Relaxed structures from a DFT study of the Σ5 (310)[001] symmetric tilt grain boundary in CsCl-type IrAl

They can include metastable forms and reference structures, such as a clean host or a free molecule. Learned potentials proposed many of the starting structures, and made any amorphous part.

One form of the boundary (IrAl), relaxed in r2SCAN:
{"group": "Pmma", "cell": {"a": 25.613, "b": 2.994, "c": 9.467}, "sites": [["Al", "2e", 0.25, 0, 0.9422], ["Al", "4i", 0.0189, 0, 0.1505], ["Al", "4i", 0.0553, 0, 0.4461], ["Al", "4i", 0.094, 0, 0.7495], ["Al", "4i", 0.1295, 0, 0.0469], ["Al", "4i", 0.1736, 0, 0.3425], ["Al", "4i", 0.1993, 0, 0.6435], ["Ir", "2f", 0.25, 0.5, 0.4594], ["Ir", "4j", 0.0196, 0.5, 0.6488], ["Ir", "4j", 0.055, 0.5, 0.9483], ["Ir", "4j", 0.0918, 0.5, 0.2491], ["Ir", "4j", 0.1297, 0.5, 0.5415], ["Ir", "4j", 0.1683, 0.5, 0.8445], ["Ir", "4j", 0.1996, 0.5, 0.1384]]}

One form of the boundary (IrAl), relaxed in r2SCAN:
{"group": "Pmn2_1", "cell": {"a": 2.994, "b": 9.467, "c": 25.766}, "sites": [["Al", "2a", 0, 0.0259, 0.888], ["Al", "2a", 0, 0.1289, 0.001], ["Al", "2a", 0, 0.2326, 0.1117], ["Al", "2a", 0, 0.3252, 0.8519], ["Al", "2a", 0, 0.3506, 0.2204], ["Al", "2a", 0, 0.4279, 0.9637], ["Al", "2a", 0, 0.5346, 0.0738], ["Al", "2a", 0, 0.6172, 0.8161], ["Al", "2a", 0, 0.6322, 0.1867], ["Al", "2a", 0, 0.7304, 0.9266], ["Al", "2a", 0, 0.8327, 0.039], ["Al", "2a", 0, 0.9251, 0.7782], ["Al", "2a", 0, 0.9384, 0.1543], ["Ir", "2a", 0, 0.0702, 0.4642], ["Ir", "2a", 0, 0.168, 0.7235], ["Ir", "2a", 0, 0.179, 0.3516], ["Ir", "2a", 0, 0.2649, 0.6121], ["Ir", "2a", 0, 0.3678, 0.5013], ["Ir", "2a", 0, 0.4717, 0.3925], ["Ir", "2a", 0, 0.564, 0.6441], ["Ir", "2a", 0, 0.5782, 0.2819], ["Ir", "2a", 0, 0.6706, 0.5358], ["Ir", "2a", 0, 0.7734, 0.4269], ["Ir", "2a", 0, 0.8531, 0.6859], ["Ir", "2a", 0, 0.8733, 0.3162], ["Ir", "2a", 0, 0.9683, 0.5756]]}

One form of the boundary (56 Al and 56 Ir atoms), relaxed in r2SCAN:
112
Lattice="5.9872 0 0 0 9.4666 0 0 0 27.5555" pbc="T T T"
Ir 5.275 6.172 0.836
Al 0.789 1.439 0.908
Al 3.778 1.433 0.917
Ir 2.285 6.171 0.853
Ir 2.286 3.326 1.807
Ir 5.274 3.329 1.799
Al 0.794 8.098 1.854
Al 3.773 8.082 1.884
Ir 2.281 0.542 2.836
Ir 5.283 0.539 2.82
Al 0.798 5.254 2.764
Al 3.775 5.252 2.772
Ir 5.306 7.125 3.681
Ir 2.262 7.155 3.72
Al 0.803 2.454 3.814
Al 3.763 2.469 3.853
Ir 2.272 4.388 4.591
Ir 5.287 4.387 4.554
Al 0.745 8.941 4.749
Al 3.806 9.05 4.695
Ir 5.32 1.606 5.629
Al 3.817 6.332 5.619
Al 2.17 1.599 6.124
Ir 0.667 6.34 6.115
Al 5.242 4.207 6.995
Al 2.181 4.317 7.049
Ir 0.7 9.121 7.19
Ir 3.715 9.121 7.153
Al 2.224 7.202 7.891
Al 5.184 7.187 7.93
Ir 3.725 2.422 8.024
Ir 0.681 2.391 8.063
Ir 0.704 5.272 8.924
Ir 3.706 5.275 8.907
Al 2.212 0.519 8.972
Al 5.189 0.521 8.98
Al 2.214 3.349 9.859
Al 5.193 3.364 9.889
Ir 0.713 8.063 9.945
Ir 3.701 8.059 9.937
Al 2.209 6.166 10.827
Al 5.198 6.173 10.836
Ir 0.713 1.438 10.908
Ir 3.702 1.438 10.891
Ir 0.712 4.279 11.784
Ir 3.702 4.271 11.806
Al 2.205 8.994 11.814
Al 5.202 8.996 11.812
Al 2.207 2.367 12.761
Al 5.201 2.367 12.761
Ir 0.71 7.1 12.761
Ir 3.703 7.1 12.761
Ir 0.712 0.454 13.738
Ir 3.702 0.463 13.716
Al 2.205 5.205 13.708
Al 5.202 5.204 13.71
Ir 0.713 3.295 14.613
Ir 3.702 3.295 14.63
Al 2.209 8.034 14.695
Al 5.198 8.027 14.686
Al 5.193 1.369 15.632
Ir 0.713 6.137 15.576
Ir 3.701 6.141 15.585
Al 2.214 1.385 15.662
Al 2.212 4.215 16.549
Al 5.189 4.212 16.542
Ir 0.704 8.928 16.597
Ir 3.706 8.925 16.614
Ir 0.681 2.342 17.459
Ir 3.725 2.312 17.498
Al 2.224 6.998 17.63
Al 5.184 7.012 17.592
Ir 0.7 5.079 18.331
Ir 3.715 5.079 18.369
Al 2.181 0.416 18.472
Al 5.242 0.526 18.526
Al 2.17 3.134 19.397
Ir 0.667 7.86 19.407
Ir 5.32 3.127 19.893
Al 3.817 7.868 19.902
Al 3.806 5.15 20.827
Al 0.745 5.259 20.773
Ir 2.272 0.345 20.931
Ir 5.287 0.346 20.968
Al 0.803 2.279 21.707
Al 3.763 2.264 21.669
Ir 2.262 7.045 21.802
Ir 5.306 7.075 21.841
Ir 2.281 4.192 22.685
Ir 5.283 4.194 22.702
Al 3.775 8.948 22.75
Al 0.798 8.945 22.758
Al 3.773 6.118 23.637
Ir 2.286 1.407 23.714
Ir 5.274 1.404 23.723
Al 0.794 6.102 23.667
Al 0.789 3.294 24.614
Al 3.778 3.3 24.605
Ir 2.285 8.028 24.669
Ir 5.275 8.028 24.686
Al 0.785 0.471 25.59
Al 3.782 0.472 25.591
Ir 2.285 5.196 25.584
Ir 5.276 5.187 25.562
Ir 2.284 2.367 26.539
Ir 5.277 2.367 26.539
Al 0.786 7.1 26.539
Al 3.781 7.1 26.539
Al 0.785 4.262 27.487
Al 3.782 4.261 27.486
Ir 2.285 9.004 27.493
Ir 5.276 9.013 27.516

One form of the boundary (IrAl), relaxed in r2SCAN:
{"group": "Pmma", "cell": {"a": 25.613, "b": 2.994, "c": 9.467}, "sites": [["Al", "2e", 0.25, 0, 0.5578], ["Al", "4i", 0.0189, 0, 0.3495], ["Al", "4i", 0.0553, 0, 0.0539], ["Al", "4i", 0.094, 0, 0.7505], ["Al", "4i", 0.1295, 0, 0.4531], ["Al", "4i", 0.1736, 0, 0.1575], ["Al", "4i", 0.1993, 0, 0.8565], ["Ir", "2f", 0.25, 0.5, 0.0406], ["Ir", "4j", 0.0196, 0.5, 0.8512], ["Ir", "4j", 0.055, 0.5, 0.5517], ["Ir", "4j", 0.0918, 0.5, 0.2509], ["Ir", "4j", 0.1297, 0.5, 0.9585], ["Ir", "4j", 0.1683, 0.5, 0.6555], ["Ir", "4j", 0.1996, 0.5, 0.3616]]}

The boundary's supercell (78 Al and 78 Ir atoms), relaxed in r2SCAN:
156
Lattice="8.9808 0 0 0 9.4666 0 0 0 25.6128" pbc="T T T"
Al 1.499 3.31 0.011
Al 4.492 3.31 0.011
Al 7.486 3.31 0.011
Ir 0.002 8.06 0.031
Ir 2.995 8.06 0.031
Ir 5.989 8.06 0.031
Al 1.499 0.514 0.945
Al 4.492 0.514 0.945
Al 7.486 0.514 0.945
Ir 0.002 5.225 0.937
Ir 2.995 5.225 0.937
Ir 5.989 5.225 0.937
Ir 0.002 2.381 1.877
Ir 2.996 2.38 1.877
Ir 5.989 2.38 1.877
Al 1.499 7.108 1.936
Al 4.492 7.108 1.937
Al 7.486 7.108 1.936
Al 1.499 4.296 2.845
Al 4.492 4.295 2.845
Al 7.486 4.295 2.845
Ir 0.002 9.08 2.85
Ir 2.995 9.08 2.85
Ir 5.989 9.08 2.85
Ir 0.003 6.214 3.841
Ir 2.996 6.214 3.842
Ir 5.99 6.214 3.841
Al 1.498 1.499 3.97
Al 4.491 1.499 3.97
Al 7.485 1.499 3.97
Ir 0.001 3.431 4.641
Ir 2.995 3.431 4.64
Ir 5.989 3.431 4.64
Al 1.498 8.12 4.631
Al 4.492 8.12 4.631
Al 7.486 8.12 4.631
Ir 0 0.404 5.93
Ir 2.993 0.405 5.931
Ir 5.987 0.405 5.931
Al 1.497 5.288 5.93
Al 4.49 5.288 5.93
Al 7.484 5.288 5.93
Ir 2.992 3.43 7.219
Ir 5.985 3.43 7.219
Ir 8.979 3.43 7.219
Al 1.495 8.119 7.229
Al 4.489 8.119 7.23
Al 7.482 8.119 7.229
Al 1.495 1.499 7.89
Al 4.489 1.499 7.89
Al 7.483 1.499 7.89
Ir 2.991 6.214 8.019
Ir 5.984 6.213 8.019
Ir 8.978 6.213 8.019
Al 1.495 4.295 9.015
Al 4.488 4.295 9.015
Al 7.482 4.295 9.015
Ir 2.992 9.079 9.01
Ir 5.986 9.079 9.01
Ir 8.979 9.079 9.01
Al 1.495 7.107 9.924
Al 4.488 7.107 9.924
Al 7.482 7.107 9.924
Ir 2.992 2.38 9.983
Ir 5.985 2.38 9.983
Ir 8.979 2.38 9.983
Al 1.495 0.514 10.915
Al 4.489 0.514 10.915
Al 7.482 0.514 10.915
Ir 2.992 5.225 10.923
Ir 5.985 5.225 10.923
Ir 8.979 5.225 10.923
Al 1.495 3.309 11.849
Al 4.489 3.309 11.849
Al 7.482 3.309 11.849
Ir 2.992 8.059 11.829
Ir 5.985 8.059 11.828
Ir 8.979 8.059 11.829
Ir 2.992 1.407 12.838
Ir 5.985 1.407 12.838
Ir 8.979 1.407 12.838
Al 1.495 6.157 12.817
Al 4.488 6.157 12.818
Al 7.482 6.157 12.818
Ir 2.992 4.241 13.743
Ir 5.985 4.241 13.743
Ir 8.979 4.241 13.743
Al 1.495 8.952 13.751
Al 4.489 8.952 13.751
Al 7.482 8.952 13.751
Al 1.495 2.358 14.743
Al 4.489 2.358 14.743
Al 7.482 2.358 14.743
Ir 2.992 7.086 14.683
Ir 5.985 7.086 14.683
Ir 8.979 7.086 14.683
Ir 2.992 0.387 15.656
Ir 5.986 0.387 15.656
Ir 8.979 0.387 15.656
Al 1.495 5.171 15.651
Al 4.489 5.171 15.651
Al 7.482 5.171 15.651
Ir 2.991 3.253 16.648
Ir 5.985 3.252 16.648
Ir 8.978 3.253 16.648
Al 1.496 7.967 16.776
Al 4.489 7.967 16.776
Al 7.483 7.967 16.776
Al 1.495 1.346 17.438
Al 4.489 1.346 17.438
Al 7.482 1.346 17.438
Ir 2.992 6.035 17.447
Ir 5.986 6.036 17.447
Ir 8.979 6.035 17.447
Al 1.497 4.179 18.736
Al 4.491 4.179 18.736
Al 7.484 4.179 18.736
Ir 0 9.062 18.737
Ir 2.994 9.062 18.737
Ir 5.987 9.061 18.737
Al 1.499 1.348 20.036
Al 4.492 1.347 20.036
Al 7.486 1.348 20.036
Ir 0.002 6.036 20.026
Ir 2.996 6.036 20.025
Ir 5.989 6.036 20.026
Al 1.498 7.968 20.696
Al 4.492 7.968 20.696
Al 7.486 7.968 20.696
Ir 0.003 3.253 20.826
Ir 2.997 3.253 20.825
Ir 5.99 3.253 20.825
Ir 0.002 0.388 21.816
Ir 2.995 0.388 21.816
Ir 5.989 0.388 21.817
Al 1.499 5.172 21.821
Al 4.493 5.172 21.821
Al 7.486 5.172 21.821
Al 1.499 2.359 22.73
Al 4.492 2.359 22.73
Al 7.486 2.359 22.73
Ir 0.002 7.087 22.789
Ir 2.996 7.087 22.789
Ir 5.989 7.087 22.789
Ir 0.002 4.242 23.73
Ir 2.996 4.242 23.73
Ir 5.989 4.242 23.73
Al 1.499 8.953 23.722
Al 4.492 8.953 23.722
Al 7.486 8.953 23.722
Ir 0.002 1.408 24.635
Ir 2.995 1.408 24.635
Ir 5.989 1.408 24.635
Al 1.499 6.157 24.655
Al 4.492 6.157 24.655
Al 7.486 6.157 24.655

The cleaved cell (26 Al and 26 Ir atoms), relaxed in r2SCAN:
52
Lattice="2.9936 0 0 0 9.4666 0 0 0 38.6128" pbc="T T F"
Al 1.499 5.063 6.518
Ir 0.002 3.235 7.37
Al 1.499 1.291 8.061
Ir 0.002 6.144 8.209
Al 1.499 4.264 9.133
Ir 0.002 8.998 9.135
Al 1.499 7.117 9.989
Ir 0.002 2.336 10.12
Al 1.499 0.414 10.948
Ir 0.002 5.189 11.048
Al 1.499 3.267 11.944
Ir 0.002 7.992 11.985
Ir 0.002 1.352 12.93
Al 1.499 6.114 12.918
Al 1.499 8.909 13.843
Ir 0.002 4.196 13.851
Al 1.499 2.306 14.817
Ir 0.002 7.04 14.815
Al 1.499 5.129 15.747
Ir 0.002 0.342 15.763
Ir 0.002 3.211 16.733
Al 1.499 7.913 16.87
Al 1.499 1.309 17.533
Ir 0.002 5.98 17.56
Al 1.499 4.112 18.826
Ir 0.002 9.014 18.833
Al 1.499 1.297 20.131
Ir 0.002 5.979 20.115
Al 1.499 7.908 20.795
Ir 0.002 3.204 20.923
Ir 0.002 0.332 21.908
Al 1.499 5.123 21.917
Al 1.499 2.3 22.829
Ir 0.002 7.031 22.873
Ir 0.002 4.184 23.808
Al 1.499 8.889 23.83
Ir 0.002 1.348 24.723
Al 1.499 6.101 24.759
Al 1.499 3.264 25.706
Ir 0.002 7.986 25.722
Ir 0.002 5.151 26.624
Al 1.499 0.423 26.674
Ir 0.002 2.339 27.551
Al 1.499 7.04 27.681
Ir 0.002 8.967 28.512
Al 1.499 4.288 28.617
Al 1.499 1.415 29.485
Ir 0.002 6.166 29.492
Ir 0.002 3.299 30.383
Al 1.499 7.925 30.567
Ir 0.002 0.406 31.261
Al 1.499 2.238 32.095

The cleaved cell (26 Al and 26 Ir atoms), relaxed in r2SCAN:
52
Lattice="2.9936 0 0 0 9.4666 0 0 0 38.6128" pbc="T T F"
Ir 0.002 4.099 6.51
Al 1.499 2.247 7.194
Al 1.499 5.188 8.13
Ir 0.002 0.541 8.296
Al 1.499 8.099 8.981
Ir 0.002 3.345 9.222
Ir 0.002 6.213 9.98
Al 1.499 1.42 10.078
Al 1.499 4.302 11.008
Ir 0.002 8.971 11.055
Al 1.499 7.088 11.925
Ir 0.002 2.366 11.993
Al 1.499 0.454 12.907
Ir 0.002 5.208 12.916
Al 1.499 3.296 13.865
Ir 0.002 8.021 13.861
Ir 0.002 1.389 14.828
Al 1.499 6.139 14.831
Ir 0.002 4.226 15.745
Al 1.499 8.931 15.757
Al 1.499 2.338 16.743
Ir 0.002 7.069 16.702
Ir 0.002 0.374 17.655
Al 1.499 5.158 17.661
Ir 0.002 3.239 18.644
Al 1.499 7.948 18.788
Al 1.499 1.332 19.441
Ir 0.002 6.014 19.457
Ir 0.002 9.056 20.732
Al 1.499 4.164 20.754
Al 1.499 1.351 22.036
Ir 0.002 6.015 22.024
Al 1.499 7.946 22.7
Ir 0.002 3.249 22.838
Ir 0.002 0.366 23.781
Al 1.499 5.16 23.845
Al 1.499 2.346 24.746
Ir 0.002 7.072 24.765
Ir 0.002 4.222 25.737
Al 1.499 8.944 25.714
Ir 0.002 1.381 26.594
Al 1.499 6.141 26.672
Ir 0.002 8.055 27.585
Al 1.499 3.28 27.675
Ir 0.002 5.213 28.524
Al 1.499 0.528 28.608
Ir 0.002 2.401 29.484
Al 1.499 7.128 29.501
Ir 0.002 9.03 30.398
Al 1.499 4.175 30.552
Ir 0.002 6.12 31.276
Al 1.499 7.95 32.103
